Relaxed structures from a DFT study of interstitial H in amorphous In-Ga oxide (In:Ga = 1:1)

They can include metastable forms and reference structures, such as a clean host or a free molecule. Learned potentials proposed many of the starting structures, and made any amorphous part.

A periodic cell (Ga36HIn36O108, charge -1), relaxed in r2SCAN:
181
Lattice="13.1439 0 0 0 13.1439 0 0 0 13.1439" pbc="T T T"
In 10.311 7.401 0.135
O 5.665 7.53 0.13
O 3.773 12.877 0.157
O 0.053 4.089 0.383
Ga 12.628 9.928 0.445
O 12.703 0.868 0.543
In 2.553 10.899 0.501
Ga 7.968 0.379 0.642
Ga 5.232 3.51 0.558
O 9.371 5.507 0.601
In 7.342 6.366 0.65
In 7.895 10.172 0.722
O 12.026 6.4 0.822
O 8.598 8.189 1.017
O 11.33 11.404 0.963
Ga 8.18 3.222 1.103
O 6.775 4.406 1.063
In 11.259 4.208 1.198
In 0.887 2.392 1.395
O 3.335 7.673 1.416
O 0.774 11.259 1.378
O 7.296 1.72 1.737
O 7.927 12.047 1.78
In 3.776 0.825 1.873
In 5.187 8.647 1.895
Ga 12.001 12.918 1.865
O 9.745 3.069 1.982
O 4.625 2.732 2.067
O 12.38 9.028 2.076
O 4.175 10.675 2.184
O 10.356 0.419 2.605
O 1.893 0.892 2.615
O 6.846 9.717 2.594
O 12.291 2.692 2.744
O 6.756 6.93 2.674
O 1.844 3.701 2.795
In 12.215 7.169 2.871
In 6.111 11.646 3.113
O 5.318 0.376 3.171
In 8.399 8.253 3.242
O 9.628 10.009 3.187
In 0.216 10.459 3.231
O 11.493 5.193 3.288
O 4.141 5.464 3.257
In 2.701 7.112 3.326
Ga 6.086 2.146 3.367
Ga 10.602 2.12 3.467
O 12.729 12.445 3.52
In 9.39 12.018 3.584
O 6.771 3.927 3.673
Ga 5.972 5.572 3.668
O 0.807 6.385 3.676
O 1.973 9.27 3.665
Ga 3.357 3.868 3.787
In 0.208 4.288 3.939
Ga 3.584 10.268 3.89
O 10.364 7.433 3.972
O 4.42 8.403 3.96
In 1.287 0.211 4.461
O 4.55 2.723 4.614
Ga 10.18 5.506 4.608
O 9.738 3.483 4.666
O 7.354 1.82 4.848
O 2.574 11.668 4.762
O 7.543 12.013 4.795
O 8.355 5.675 4.878
O 5.11 10.825 4.91
In 10.576 9.419 4.994
O 12.685 9.483 4.969
Ga 7.913 3.69 5.149
O 10.893 1.264 5.184
O 8.271 8.721 5.322
O 2.346 4.401 5.394
O 5.74 6.165 5.417
O 10.446 11.527 5.371
O 12.888 3.185 5.605
O 2.791 7.351 5.674
Ga 4.648 7.634 5.7
In 1.456 9.203 5.708
Ga 7.064 0.37 5.87
O 2.266 1.415 5.949
In 6.897 10.236 5.984
Ga 11.486 12.891 6.007
Ga 4.086 1.779 6.087
O 5.217 0.34 6.245
O 0.201 12.842 6.216
O 10.852 5.234 6.309
In 7.511 6.916 6.304
In 10.996 2.99 6.473
In 3.851 11.796 6.519
Ga 2.407 5.804 6.62
O 5.922 8.448 6.74
In 1.335 3.179 6.88
O 7.286 4.102 6.95
O 10.746 8.806 7.003
O 2.713 10.099 7.096
O 0.857 8.215 7.408
O 7.854 13.112 7.518
O 9.294 2.27 7.56
O 3.966 5.719 7.551
O 1.065 5.147 7.693
O 5.529 11.213 7.674
O 11.118 0.068 7.826
Ga 1.08 0.244 7.761
O 4.091 2.587 7.764
Ga 12.308 8.496 7.902
O 7.821 10.012 7.865
In 5.388 4.273 7.958
O 8.731 7.095 8.03
Ga 9.24 8.934 8.046
O 2.934 13.003 8.155
In 10.553 5.538 8.279
O 0.693 1.942 8.411
Ga 9.434 0.555 8.508
Ga 8.219 3.388 8.515
O 11.605 3.688 8.521
Ga 2.353 8.821 8.485
O 4.072 8.198 8.621
Ga 6.526 12.45 8.626
O 12.034 6.861 8.857
In 5.737 9.454 8.857
O 0.53 12.208 9.043
Ga 3.965 1.188 9.187
O 5.953 5.997 9.281
O 12.129 9.653 9.305
In 11.707 11.728 9.347
O 5.796 0.808 9.363
Ga 0.539 5.837 9.41
Ga 3.952 6.5 9.352
O 6.667 3.318 9.536
O 9.012 4.8 9.479
O 2.005 6.98 9.525
O 9.659 12.048 9.59
Ga 12.721 2.806 9.683
O 9.474 9.144 9.862
In 7.853 6.851 9.995
O 1.802 9.676 9.989
O 8.99 1.588 10.104
O 3.81 4.796 10.143
O 6.963 11.475 10.12
In 2.266 11.638 10.079
Ga 8.614 10.732 10.348
O 0.619 4.216 10.412
O 2.973 2.057 10.482
O 6.768 8.524 10.486
In 11.371 8.227 10.644
O 4.651 10.152 10.584
O 3.877 12.813 10.676
O 11.983 1.498 10.813
In 6.971 1.678 10.996
In 5.696 4.627 11.038
O 9.865 6.8 11.218
O 12.997 6.829 11.233
In 1.748 8.066 11.393
In 2.511 3.909 11.53
O 3.876 7.578 11.476
O 11.857 11.951 11.476
Ga 10.107 1.896 11.656
In 9.294 4.734 11.671
O 7.367 5.69 11.722
Ga 5.365 8.781 11.729
In 5.425 11.794 11.72
O 1.45 12.834 11.729
Ga 12.893 0.284 11.932
Ga 2.934 0.843 11.948
O 5.473 2.743 12.044
O 10.882 3.534 12.141
O 8.964 10.822 12.199
O 6.797 0.106 12.39
O 8.368 2.811 12.379
H 3.564 10.255 12.433
O 1.998 5.973 12.531
O 11.294 9.082 12.537
Ga 10.403 11.877 12.589
O 9.665 0.446 12.835
Ga 0.185 5.748 12.752
O 1.06 9.363 12.797
O 4.352 4.899 12.865
O 2.427 2.335 13.039
O 6.014 10.146 12.963
Ga 3.76 6.612 13.109

A periodic cell (Ga36HIn36O108, charge -1), relaxed in HSE06:
181
Lattice="13.1439 0 0 0 13.1439 0 0 0 13.1439" pbc="T T T"
In 10.303 7.413 0.126
O 5.693 7.56 0.143
O 3.694 12.917 0.203
O 0.019 4.117 0.397
Ga 12.662 9.913 0.451
In 2.602 10.903 0.515
Ga 7.947 0.36 0.632
O 12.717 0.873 0.56
Ga 5.256 3.529 0.57
O 9.37 5.532 0.592
In 7.338 6.364 0.651
In 7.866 10.165 0.693
O 12.015 6.425 0.826
O 11.377 11.41 0.949
O 8.601 8.201 1.015
Ga 8.189 3.199 1.095
O 6.807 4.404 1.085
In 11.239 4.228 1.194
In 0.88 2.426 1.397
O 3.353 7.637 1.446
O 0.825 11.219 1.39
O 7.306 1.707 1.732
O 7.929 12.029 1.768
In 3.76 0.838 1.911
In 5.193 8.604 1.93
Ga 12.017 12.918 1.874
O 9.752 3.073 1.977
O 4.636 2.725 2.055
O 12.4 9.025 2.083
O 4.178 10.636 2.179
O 10.378 0.407 2.627
O 6.842 9.713 2.569
O 1.892 0.965 2.66
O 12.289 2.714 2.743
O 6.763 6.927 2.684
O 1.833 3.746 2.789
In 12.2 7.176 2.873
O 5.333 0.356 3.139
In 6.117 11.632 3.107
In 8.409 8.274 3.225
O 9.639 10.012 3.207
In 0.231 10.449 3.232
O 11.476 5.21 3.287
O 4.136 5.46 3.306
In 2.697 7.095 3.338
Ga 6.074 2.136 3.367
Ga 10.612 2.125 3.463
O 12.771 12.431 3.504
In 9.39 12.012 3.58
O 6.733 3.919 3.707
Ga 5.973 5.577 3.688
O 0.794 6.405 3.679
O 1.982 9.276 3.696
Ga 3.339 3.862 3.801
In 0.189 4.307 3.916
Ga 3.587 10.273 3.894
O 10.357 7.443 3.976
O 4.407 8.392 3.97
In 1.3 0.203 4.469
O 4.5 2.668 4.593
Ga 10.163 5.511 4.608
O 9.721 3.478 4.66
O 2.627 11.711 4.749
O 7.336 1.809 4.844
O 7.546 12.007 4.788
O 8.343 5.667 4.887
O 5.129 10.808 4.895
In 10.586 9.428 5.001
O 12.688 9.478 4.964
O 10.919 1.284 5.184
Ga 7.901 3.679 5.153
O 8.257 8.726 5.297
O 10.464 11.537 5.35
O 2.342 4.372 5.409
O 5.753 6.182 5.432
O 12.851 3.257 5.595
O 2.798 7.321 5.692
Ga 4.65 7.64 5.7
In 1.441 9.14 5.706
Ga 7.045 0.358 5.86
O 2.237 1.419 5.99
In 6.899 10.233 5.977
Ga 11.487 12.901 6.006
Ga 4.064 1.764 6.1
O 5.2 0.322 6.228
O 0.2 12.856 6.206
O 10.8 5.236 6.319
In 7.524 6.945 6.282
In 10.972 3.006 6.458
In 3.861 11.777 6.521
Ga 2.427 5.768 6.623
O 5.923 8.455 6.734
In 1.273 3.188 6.869
O 7.289 4.052 6.958
O 10.742 8.821 7.012
O 2.733 10.06 7.04
O 0.847 8.234 7.432
O 7.845 13.126 7.51
O 9.317 2.267 7.58
O 3.971 5.651 7.562
Ga 1.098 0.255 7.742
O 1.073 5.15 7.697
O 5.536 11.201 7.668
O 11.11 0.048 7.819
O 4.152 2.552 7.774
O 7.822 10.006 7.842
Ga 12.297 8.503 7.921
In 5.418 4.238 7.96
O 8.708 7.102 8.027
Ga 9.234 8.933 8.058
O 2.943 12.993 8.158
In 10.561 5.532 8.287
O 0.686 1.945 8.406
Ga 9.436 0.549 8.506
Ga 8.229 3.372 8.53
O 11.611 3.696 8.5
Ga 2.375 8.831 8.47
O 4.079 8.167 8.609
Ga 6.542 12.431 8.617
In 5.745 9.43 8.84
O 12.028 6.86 8.862
O 0.526 12.203 9.005
Ga 3.976 1.168 9.196
O 5.945 5.953 9.282
Ga 3.946 6.466 9.319
O 12.122 9.655 9.322
In 11.714 11.734 9.345
O 5.793 0.755 9.405
Ga 0.546 5.845 9.411
O 6.676 3.3 9.544
O 9.02 4.8 9.477
O 2.013 6.98 9.527
O 9.671 12.047 9.578
Ga 12.711 2.813 9.671
O 9.482 9.155 9.863
In 7.832 6.816 9.978
O 1.833 9.692 9.966
O 8.978 1.58 10.106
O 6.993 11.46 10.104
In 2.223 11.662 10.095
O 3.8 4.816 10.191
O 0.612 4.218 10.396
Ga 8.645 10.742 10.359
O 3.015 2.056 10.493
O 6.753 8.479 10.459
O 4.683 10.132 10.547
In 11.372 8.228 10.655
O 3.85 12.79 10.709
O 11.965 1.535 10.821
In 6.966 1.676 11.004
In 5.689 4.619 11.046
O 9.867 6.807 11.217
O 13.014 6.84 11.235
In 1.758 8.085 11.371
In 2.484 3.908 11.516
O 3.855 7.62 11.532
O 11.839 11.995 11.463
In 5.444 11.783 11.647
Ga 10.084 1.905 11.659
In 9.288 4.749 11.677
O 7.366 5.682 11.719
Ga 5.372 8.781 11.722
O 1.414 12.892 11.681
Ga 12.868 0.323 11.938
Ga 2.912 0.854 11.962
O 5.499 2.761 12.06
O 10.852 3.543 12.151
O 8.983 10.823 12.209
H 3.536 10.344 12.348
O 6.78 0.099 12.378
O 8.365 2.811 12.374
O 1.999 5.94 12.541
O 11.316 9.073 12.543
Ga 10.414 11.884 12.604
O 9.653 0.445 12.838
Ga 0.186 5.773 12.768
O 1.08 9.353 12.787
O 4.404 4.93 12.888
O 6.02 10.173 12.913
O 2.371 2.37 13.01
Ga 3.742 6.609 13.114

A periodic cell (Ga36HIn36O108, charge -1), relaxed in r2SCAN:
181
Lattice="13.1439 0 0 0 13.1439 0 0 0 13.1439" pbc="T T T"
O 5.742 7.515 0.131
O 3.773 12.788 0.133
In 10.466 7.44 0.226
O 0.083 4.074 0.37
Ga 12.779 9.924 0.43
O 12.732 0.915 0.523
Ga 5.289 3.493 0.519
In 2.749 10.663 0.452
Ga 8.022 0.374 0.638
O 9.468 5.523 0.584
In 7.447 6.368 0.634
O 12.166 6.412 0.826
In 8.079 10.155 0.847
O 11.422 11.433 0.943
O 6.829 4.413 1.01
Ga 8.211 3.205 1.061
O 8.705 8.152 1.066
In 11.276 4.228 1.151
O 3.414 7.88 1.174
O 0.927 11.183 1.295
In 0.928 2.44 1.404
O 7.332 1.714 1.715
In 3.768 0.789 1.842
O 7.959 12.058 1.798
Ga 11.972 13.002 1.837
O 9.787 3.032 1.905
O 4.666 2.67 1.976
In 5.29 8.576 1.959
O 12.4 8.999 2.04
O 4.24 10.653 2.106
O 10.312 0.404 2.577
O 1.916 0.986 2.618
O 6.762 6.913 2.631
O 6.905 9.69 2.675
O 12.283 2.577 2.788
O 1.721 3.806 2.908
In 12.49 7.121 2.949
In 2.444 7.154 2.902
O 5.327 0.358 3.132
O 4.105 5.46 3.099
In 6.146 11.647 3.067
O 11.481 5.16 3.167
O 9.61 9.999 3.157
In 0.195 10.511 3.162
Ga 6.048 2.145 3.336
In 8.463 8.141 3.272
Ga 10.544 2.097 3.44
O 12.758 12.492 3.444
O 6.753 3.913 3.613
Ga 5.911 5.535 3.554
O 1.963 9.424 3.626
In 9.404 12.011 3.616
Ga 3.583 10.324 3.829
Ga 3.277 3.984 3.858
O 10.466 7.411 3.922
O 4.304 8.381 3.859
In 0.015 4.135 4.045
In 1.279 0.262 4.443
O 4.472 2.722 4.534
Ga 10.211 5.522 4.544
O 9.719 3.467 4.602
O 8.37 5.704 4.749
O 2.687 11.826 4.674
O 0.056 6.199 4.832
O 7.545 12.024 4.79
O 7.286 1.852 4.878
H 0.986 6.445 4.89
In 10.616 9.372 4.943
O 12.696 9.494 4.9
O 5.129 10.806 4.852
Ga 7.902 3.721 5.082
O 10.75 1.21 5.174
O 5.688 6.126 5.3
O 8.304 8.621 5.322
O 10.469 11.478 5.366
O 2.436 4.408 5.538
Ga 4.578 7.581 5.536
In 1.443 9.128 5.635
O 12.85 3.002 5.71
O 2.727 7.344 5.723
In 6.915 10.145 5.807
Ga 7.036 0.37 5.879
O 2.241 1.422 5.988
Ga 4.065 1.812 6.048
Ga 11.445 12.886 6.012
O 5.187 0.358 6.234
O 0.157 12.878 6.176
O 10.732 5.141 6.29
In 7.454 6.759 6.298
In 10.912 2.929 6.484
In 3.847 11.813 6.473
O 5.866 8.393 6.616
Ga 2.452 5.831 6.751
In 1.33 3.196 6.937
O 7.275 4.298 6.902
O 10.737 8.811 6.981
O 2.714 10.098 6.971
O 0.834 8.293 7.419
O 7.794 13.074 7.535
O 9.185 2.293 7.554
O 4.058 5.895 7.596
Ga 1.061 0.274 7.711
O 4.103 2.6 7.743
O 7.78 10.009 7.733
O 5.429 11.2 7.724
O 11.028 0.087 7.824
O 1.099 5.142 7.778
Ga 12.287 8.53 7.903
In 5.322 4.32 8.035
O 8.672 7.109 8.003
Ga 9.205 8.928 7.975
O 2.907 13.002 8.157
In 10.604 5.543 8.254
Ga 8.197 3.534 8.443
Ga 2.369 8.899 8.403
Ga 9.342 0.554 8.507
O 0.724 1.941 8.466
O 11.599 3.672 8.518
In 5.881 9.358 8.632
Ga 6.463 12.405 8.658
O 4.097 8.4 8.808
O 12.046 6.886 8.862
O 0.455 12.198 8.942
Ga 3.992 1.168 9.148
O 5.822 0.824 9.349
O 6.027 6.113 9.321
O 12.002 9.675 9.305
In 11.63 11.765 9.331
Ga 4.062 6.624 9.45
O 6.683 3.369 9.491
O 9.056 4.851 9.466
Ga 0.586 5.87 9.471
O 2.071 7.018 9.47
O 9.544 11.971 9.562
Ga 12.728 2.833 9.695
O 9.272 9.055 9.841
O 1.812 9.734 9.921
In 2.181 11.718 10.021
O 9.003 1.531 10.119
O 3.913 4.79 10.069
In 7.905 7.052 10.052
O 6.771 11.321 10.142
O 0.664 4.215 10.44
Ga 8.511 10.7 10.414
O 3.055 2.03 10.477
O 6.577 8.652 10.49
In 11.404 8.213 10.65
O 3.922 12.725 10.634
O 11.969 1.514 10.794
In 7.007 1.694 10.96
In 5.793 4.687 11.033
O 13.094 6.835 11.206
O 9.925 6.86 11.285
In 1.883 8.098 11.306
O 3.997 7.478 11.367
O 11.873 11.99 11.431
In 2.611 3.889 11.482
Ga 10.125 1.909 11.641
In 9.36 4.782 11.635
O 1.439 12.909 11.636
O 7.453 5.776 11.701
Ga 12.89 0.331 11.918
Ga 2.962 0.811 11.922
Ga 5.358 8.82 11.91
O 3.969 10.17 11.937
In 5.402 11.824 11.918
O 5.534 2.773 11.987
O 10.923 3.554 12.098
O 9.037 10.786 12.216
O 8.409 2.843 12.331
O 6.849 0.122 12.374
O 2.085 5.929 12.489
O 11.433 9.102 12.522
Ga 10.459 11.869 12.58
Ga 0.277 5.738 12.74
O 9.709 0.444 12.83
O 4.427 4.896 12.825
O 1.234 9.326 12.765
O 2.488 2.309 13.031
Ga 3.829 6.6 13.049
O 6.283 10.167 12.977

A periodic cell (Ga36HIn36O108, charge -1), relaxed in HSE06:
181
Lattice="13.1439 0 0 0 13.1439 0 0 0 13.1439" pbc="T T T"
O 5.771 7.566 0.141
O 3.755 12.804 0.134
In 10.459 7.44 0.215
O 0.053 4.086 0.396
Ga 12.798 9.902 0.438
O 12.748 0.908 0.532
Ga 5.326 3.51 0.528
In 2.76 10.659 0.458
Ga 8.009 0.359 0.631
O 9.469 5.543 0.573
In 7.439 6.372 0.634
O 12.163 6.431 0.831
In 8.047 10.15 0.803
O 11.451 11.434 0.93
O 6.871 4.413 1.031
Ga 8.23 3.186 1.052
In 11.255 4.248 1.141
O 8.71 8.165 1.058
O 3.428 7.833 1.194
O 0.947 11.143 1.299
In 0.924 2.452 1.406
O 7.354 1.705 1.712
In 3.772 0.792 1.843
O 7.968 12.038 1.785
Ga 11.992 12.992 1.842
O 9.802 3.029 1.899
O 4.687 2.653 1.955
In 5.281 8.544 1.987
O 12.417 8.992 2.051
O 4.242 10.629 2.104
O 10.339 0.384 2.599
O 1.931 1.011 2.622
O 6.77 6.908 2.638
O 6.899 9.687 2.633
O 12.287 2.571 2.794
O 1.712 3.81 2.922
In 2.433 7.122 2.895
In 12.459 7.123 2.959
O 5.344 0.34 3.092
O 4.106 5.449 3.134
In 6.156 11.635 3.06
O 11.456 5.165 3.163
In 8.469 8.168 3.25
O 9.621 9.994 3.191
In 0.2 10.496 3.167
Ga 6.04 2.135 3.336
Ga 10.553 2.093 3.438
O 12.806 12.476 3.428
O 6.723 3.906 3.641
Ga 5.912 5.537 3.574
In 9.408 11.999 3.612
O 1.966 9.456 3.661
Ga 3.588 10.338 3.833
Ga 3.266 3.976 3.876
O 10.447 7.41 3.934
O 4.29 8.383 3.868
In 13.135 4.136 4.017
In 1.305 0.257 4.436
O 4.439 2.681 4.516
Ga 10.19 5.518 4.549
O 9.704 3.459 4.6
O 2.739 11.869 4.668
O 8.356 5.682 4.771
O 0.046 6.186 4.809
O 5.15 10.799 4.841
O 7.553 12.017 4.783
O 7.272 1.839 4.874
H 0.976 6.418 4.857
O 12.693 9.467 4.893
In 10.622 9.372 4.958
Ga 7.887 3.711 5.09
O 10.763 1.221 5.178
O 5.695 6.151 5.31
O 8.279 8.617 5.295
O 10.493 11.484 5.346
Ga 4.575 7.596 5.538
O 2.449 4.391 5.563
In 1.432 9.082 5.631
O 12.819 3.055 5.701
O 2.74 7.339 5.777
In 6.92 10.141 5.794
Ga 7.023 0.359 5.872
O 2.222 1.435 5.999
Ga 11.447 12.894 6.011
Ga 4.051 1.805 6.055
O 5.176 0.348 6.222
O 0.159 12.899 6.157
O 10.692 5.141 6.302
In 7.457 6.79 6.276
In 10.891 2.937 6.469
In 3.853 11.805 6.476
O 5.859 8.412 6.609
Ga 2.479 5.807 6.768
In 1.283 3.21 6.921
O 7.262 4.254 6.91
O 2.717 10.087 6.93
O 10.716 8.825 6.999
O 0.814 8.331 7.436
O 7.779 13.087 7.534
O 9.206 2.293 7.578
O 4.07 5.846 7.626
Ga 1.065 0.287 7.691
O 4.148 2.579 7.747
O 7.763 10.02 7.71
O 11.019 0.063 7.82
O 1.108 5.145 7.785
O 5.404 11.208 7.753
Ga 12.266 8.534 7.92
In 5.345 4.298 8.047
O 8.613 7.133 8.002
Ga 9.179 8.936 7.99
O 2.903 13.006 8.152
In 10.637 5.517 8.265
Ga 8.204 3.536 8.444
Ga 2.382 8.913 8.378
Ga 9.341 0.547 8.507
O 0.725 1.948 8.452
O 11.615 3.664 8.499
In 5.865 9.36 8.612
Ga 6.465 12.404 8.662
O 4.094 8.38 8.789
O 12.046 6.882 8.874
O 0.443 12.204 8.914
Ga 3.998 1.166 9.148
O 6.017 6.091 9.346
O 11.983 9.668 9.327
In 11.629 11.763 9.331
O 5.818 0.809 9.377
O 6.7 3.371 9.503
O 9.076 4.855 9.453
Ga 0.605 5.869 9.481
Ga 4.063 6.61 9.453
O 2.074 7.025 9.474
O 9.549 11.959 9.544
Ga 12.732 2.831 9.686
O 9.234 9.056 9.847
O 1.849 9.763 9.894
In 7.877 7.065 10.046
In 2.159 11.75 10.001
O 8.997 1.511 10.128
O 3.907 4.796 10.114
O 6.782 11.331 10.142
O 0.663 4.21 10.429
Ga 8.515 10.713 10.421
O 3.072 2.026 10.481
O 6.53 8.641 10.46
O 3.9 12.716 10.637
In 11.43 8.196 10.667
O 11.969 1.545 10.807
In 7.007 1.699 10.964
In 5.796 4.69 11.042
O 13.13 6.839 11.218
O 9.943 6.868 11.283
In 1.9 8.142 11.273
O 3.976 7.492 11.384
O 11.856 12.025 11.418
In 2.593 3.876 11.471
Ga 10.111 1.919 11.643
In 9.355 4.801 11.628
O 1.42 12.931 11.608
O 7.463 5.793 11.696
Ga 12.88 0.351 11.92
Ga 2.945 0.813 11.924
Ga 5.355 8.834 11.913
In 5.389 11.841 11.893
O 5.56 2.794 11.996
O 3.966 10.175 11.961
O 10.897 3.569 12.098
O 9.059 10.791 12.216
O 8.411 2.85 12.323
O 6.833 0.132 12.372
O 2.099 5.844 12.518
O 11.454 9.084 12.528
Ga 10.467 11.881 12.59
O 9.701 0.448 12.834
O 4.512 4.939 12.85
Ga 0.289 5.748 12.766
O 1.25 9.311 12.76
O 6.301 10.209 12.905
O 2.452 2.323 13.01
Ga 3.809 6.59 13.038

A periodic cell (Ga36HIn36O108, charge -1), relaxed in r2SCAN:
181
Lattice="13.1439 0 0 0 13.1439 0 0 0 13.1439" pbc="T T T"
O 3.775 12.799 0.142
In 10.461 7.444 0.231
O 5.716 7.549 0.169
O 0.07 4.039 0.374
Ga 12.77 9.929 0.418
O 12.734 0.918 0.541
Ga 5.303 3.516 0.471
In 2.751 10.699 0.469
Ga 8.014 0.39 0.62
O 9.435 5.53 0.585
In 7.417 6.385 0.607
O 12.144 6.37 0.794
In 8.042 10.155 0.818
O 11.409 11.439 0.948
O 6.83 4.428 0.996
O 8.692 8.159 1.046
Ga 8.239 3.245 1.075
In 11.297 4.256 1.196
O 3.388 7.73 1.329
O 0.913 11.214 1.276
In 0.932 2.435 1.421
O 7.371 1.737 1.716
In 3.784 0.838 1.827
O 7.958 12.064 1.773
Ga 11.979 12.996 1.85
O 4.704 2.707 1.956
O 9.799 3.098 1.974
In 5.267 8.501 2.046
O 12.378 9.004 2.018
O 4.241 10.598 2.116
O 10.33 0.424 2.597
O 1.944 0.999 2.644
O 6.899 9.682 2.647
O 6.784 6.889 2.652
O 12.321 2.585 2.84
O 1.761 3.828 2.883
In 12.681 7.097 2.874
In 6.141 11.639 3.047
O 5.353 0.366 3.094
In 2.455 7.132 3.131
In 0.217 10.495 3.134
O 4.1 5.473 3.18
In 8.491 8.142 3.248
O 9.613 10.001 3.15
Ga 6.11 2.144 3.305
O 11.658 5.193 3.264
O 12.775 12.477 3.448
Ga 10.586 2.108 3.479
O 6.808 3.923 3.605
Ga 5.923 5.526 3.584
O 1.98 9.378 3.592
In 9.4 12.013 3.6
Ga 3.317 3.931 3.848
O 10.518 7.416 3.899
Ga 3.616 10.253 3.856
O 4.372 8.362 3.979
In 0.131 4.086 4.143
In 1.297 0.225 4.451
O 4.541 2.697 4.509
Ga 10.294 5.561 4.563
O 9.804 3.503 4.666
O 2.66 11.743 4.69
O 7.348 1.843 4.849
O 8.453 5.696 4.797
O 7.552 12.012 4.772
In 10.645 9.376 4.91
O 12.716 9.534 4.898
O 5.137 10.838 4.855
Ga 7.957 3.726 5.078
O 10.791 1.222 5.199
O 0.318 5.981 5.347
O 5.728 6.064 5.349
O 8.286 8.611 5.296
O 10.473 11.483 5.352
O 2.491 4.304 5.531
O 2.658 7.351 5.517
In 1.447 9.17 5.628
Ga 4.524 7.426 5.724
O 12.957 2.949 5.814
In 6.885 10.113 5.788
Ga 7.071 0.363 5.855
H 12.7 5.825 5.943
O 2.305 1.353 5.965
Ga 4.111 1.794 6.019
Ga 11.456 12.875 6.016
O 5.224 0.351 6.242
O 0.168 12.853 6.192
O 10.952 5.238 6.291
In 7.483 6.784 6.285
In 10.994 2.922 6.525
Ga 2.042 5.882 6.469
In 3.836 11.822 6.478
O 5.86 8.351 6.662
O 7.262 4.281 6.867
In 1.503 3.128 7.022
O 10.738 8.819 6.955
O 2.694 10.104 7
O 3.859 6.012 7.393
O 0.831 8.263 7.394
O 9.202 2.322 7.549
O 7.808 13.085 7.527
Ga 1.042 0.243 7.74
O 4.047 2.642 7.7
O 7.77 10.003 7.705
O 5.414 11.193 7.723
O 11.039 0.095 7.83
In 5.236 4.437 7.865
O 1.117 5.06 7.851
Ga 12.28 8.521 7.892
O 8.704 7.111 7.996
Ga 9.211 8.949 7.962
O 2.901 13.005 8.173
In 10.561 5.535 8.265
Ga 8.139 3.529 8.416
Ga 2.316 8.919 8.43
Ga 9.35 0.578 8.501
O 0.733 1.91 8.513
O 11.57 3.672 8.557
In 5.865 9.354 8.637
Ga 6.463 12.407 8.629
O 12.028 6.877 8.844
O 4.051 8.432 8.829
O 0.453 12.166 8.965
Ga 3.988 1.185 9.145
O 5.954 6.131 9.174
O 5.813 0.825 9.322
Ga 3.951 6.621 9.299
O 11.981 9.665 9.289
In 11.623 11.762 9.343
O 6.609 3.382 9.427
O 9.001 4.85 9.454
Ga 0.569 5.856 9.476
O 2.019 7.047 9.48
O 9.544 11.987 9.561
Ga 12.726 2.833 9.712
O 9.249 9.069 9.83
O 1.758 9.744 9.949
O 3.848 4.83 9.979
In 7.877 7.052 10.019
O 8.993 1.551 10.115
O 6.768 11.323 10.118
In 2.188 11.716 10.054
Ga 8.508 10.719 10.411
O 3.061 2.058 10.476
O 0.634 4.217 10.493
O 6.532 8.618 10.483
In 11.379 8.203 10.637
O 3.918 12.755 10.64
O 11.956 1.521 10.812
In 6.995 1.725 10.929
In 5.734 4.71 10.924
O 13.064 6.825 11.195
O 9.892 6.865 11.28
In 1.861 8.098 11.327
O 3.946 7.501 11.429
O 11.874 11.991 11.444
In 2.616 3.909 11.481
Ga 10.119 1.933 11.643
In 9.325 4.791 11.635
O 1.436 12.934 11.64
O 7.393 5.781 11.653
Ga 12.883 0.338 11.933
Ga 2.963 0.831 11.926
O 5.523 2.804 11.937
Ga 5.315 8.822 11.918
O 3.94 10.206 11.937
In 5.402 11.843 11.899
O 10.907 3.584 12.102
O 9.038 10.799 12.209
O 8.406 2.853 12.344
O 6.837 0.158 12.357
O 2.052 5.893 12.488
O 11.433 9.096 12.506
Ga 10.451 11.885 12.587
Ga 0.239 5.674 12.68
O 9.707 0.462 12.829
O 4.415 4.905 12.773
O 1.248 9.305 12.817
O 6.288 10.19 12.901
O 2.507 2.314 13.047
Ga 3.777 6.589 13.084
